Relaxed surfaces of GaIn4Na5Mg10Te20 (P21)

Miller indices refer to the conventional cell with roughly a = 20.5 Å, b = 7.5 Å, c = 18.4 Å, beta = 98.3°. A slab's termination, or an adsorbate's site, needn't be the most stable one. Unless it was free, the lattice is the bulk crystal's, which may come from another functional.

A (10-2) slab (4 Ga, 16 In, 40 Mg, 20 Na and 80 Te atoms), relaxed in r2SCAN+rVV10 with the first 94 atoms held:
160
Lattice="7.5231 0 0 0 42.4825 0 0 0 33.2351" pbc="T T F"
Mg 0.013 4.363 11.71
Mg 3.741 11.453 11.742
Mg 7.503 25.654 11.696
Mg 3.775 32.744 11.729
Te 2.801 4.398 11.869
Te 6.542 11.598 11.91
Te 2.813 0.057 12.439
Te 2.991 21.083 12.632
Na 3.731 28.18 12.559
Te 6.77 28.226 12.566
In 0.023 42.417 12.572
In 3.781 6.874 12.674
Na 7.477 21.027 12.682
Te 6.575 6.763 12.761
Te 6.56 2.394 13.415
Mg 3.758 23.672 13.399
Te 2.794 37.759 13.397
Mg 7.517 16.5 13.463
Te 6.548 23.773 13.512
Mg 0.008 37.858 13.495
Mg 3.772 2.419 13.579
Te 2.782 16.617 13.569
Te 2.612 12.275 14.168
Ga 7.505 12.147 14.281
In 3.768 19.073 14.426
Te 3.005 33.304 14.377
Na 7.488 33.253 14.39
Na 3.738 40.44 14.395
Te 6.778 40.418 14.374
Te 6.555 18.876 14.577
Te 6.545 14.442 15.087
Te 2.797 7.435 15.214
Mg 0.011 7.641 15.23
Mg 3.745 14.605 15.231
Mg 7.52 28.786 15.215
Mg 3.761 35.88 15.199
Te 2.783 28.856 15.337
Te 6.548 35.972 15.287
Te 2.799 24.508 15.889
Na 3.745 10.178 16.028
Te 6.785 10.259 15.981
In 0.01 24.351 16.049
Na 7.506 3 16.211
In 3.772 31.309 16.19
Te 3.024 2.919 16.258
Te 6.561 31.152 16.35
Te 6.545 26.805 16.902
Mg 3.772 5.538 17.009
Te 6.558 5.743 17.025
Te 2.786 19.688 16.953
Mg -0.001 19.78 17.04
Mg 3.758 26.875 17.024
Mg 7.506 41.056 17.009
Te 2.784 41.219 17.153
Te 2.793 36.784 17.662
Na 7.5 15.22 17.845
Na 3.727 22.408 17.849
In 0.007 36.588 17.813
Te 3.016 15.242 17.865
Te 6.767 22.357 17.862
Ga 3.744 1.032 17.959
Te 6.373 0.904 18.071
Mg 0.01 10.759 18.66
Mg 3.769 17.803 18.745
Te 2.786 31.888 18.727
Te 6.544 39.043 18.67
Te 2.798 10.784 18.824
Te 6.555 17.901 18.843
Mg 7.519 31.988 18.841
Mg 3.755 39.161 18.777
Te 2.813 6.416 19.479
In 0.02 6.304 19.566
Na 3.716 34.634 19.558
Te 6.752 34.577 19.607
In 3.785 13.243 19.667
Te 3.008 27.434 19.674
Na 7.492 27.48 19.68
Te 6.575 13.122 19.8
Te 2.781 1.58 20.329
Te 6.563 8.78 20.371
Mg 7.503 1.725 20.497
Mg 3.775 8.815 20.53
Mg 0.013 22.917 20.511
Mg 3.741 30.007 20.543
Te 2.801 22.952 20.67
Te 6.542 30.152 20.711
Te 2.813 18.61 21.24
Na 3.731 4.252 21.36
Te 6.77 4.298 21.367
In 0.023 18.488 21.373
Te 2.991 39.637 21.433
In 3.781 25.428 21.475
Na 7.477 39.581 21.483
Te 6.575 25.316 21.562
Te 3.207 26.736 7.361
Na 0.164 27.089 7.435
Te 2.784 0.947 7.835
Te 6.629 29.843 8.069
Te 3.023 22.559 8.196
Mg 4.152 28.93 8.679
Te 3.063 18.162 8.777
Mg 0.409 1.573 8.926
Te 3.198 39.173 8.908
Mg 0.44 22.663 9.015
Na 0.166 39.308 9.005
Na 3.962 3.474 9.083
Te 6.966 4.083 9.06
Ga 3.742 24.911 9.105
Te 6.445 24.923 9.233
Te 3.007 13.074 9.624
In 0.596 18.094 9.756
Te 6.613 20.413 9.781
Mg 3.656 41.799 9.826
Te 2.913 34.675 9.917
Mg 3.775 20.535 9.996
Te 6.513 41.898 10.05
In 0.034 30.135 10.625
Mg 0.647 13.457 10.691
Na 3.683 15.776 10.667
Te 2.835 30.336 10.655
Mg 0.312 34.787 10.662
Na 0.129 8.847 10.799
Te 6.785 15.956 10.818
In 3.698 37.256 10.768
Te 3.182 8.871 10.872
Te 6.568 37.168 10.987
Te 2.792 25.453 11.505
Te 6.568 32.569 11.641
Mg 4.208 20.88 21.658
Te 2.751 13.787 22.205
Mg 3.794 42.252 22.171
Mg 7.474 35.076 22.255
Mg 7.4 13.95 22.407
Te 6.781 21.004 22.396
Te 6.603 42.338 22.366
Te 2.796 35.192 22.487
In 4.282 37.491 22.563
Te 2.662 30.697 23.014
Na 3.958 16.457 23.132
Ga 7.479 30.685 23.111
Te 3.005 9.409 23.17
Na 7.432 9.724 23.198
Mg 4.18 32.935 23.228
Te 6.99 16.567 23.258
Mg 4.342 11.917 23.405
Mg 0.396 26.685 23.538
Te 6.752 37.447 23.548
Mg 0.072 5.007 23.93
Te 6.759 33.046 24.042
Te 2.873 25.75 24.065
In 4.391 7.314 24.215
Te 2.896 4.972 24.268
Te 6.693 12.305 24.495
In 0.331 0.871 24.627
Na 3.949 28.469 24.708
Te 3.055 0.305 24.833
Te 6.974 28.88 24.877
Mg 4.292 2.749 24.992
Te 6.871 7.346 25.169
Te 6.837 3.09 25.913
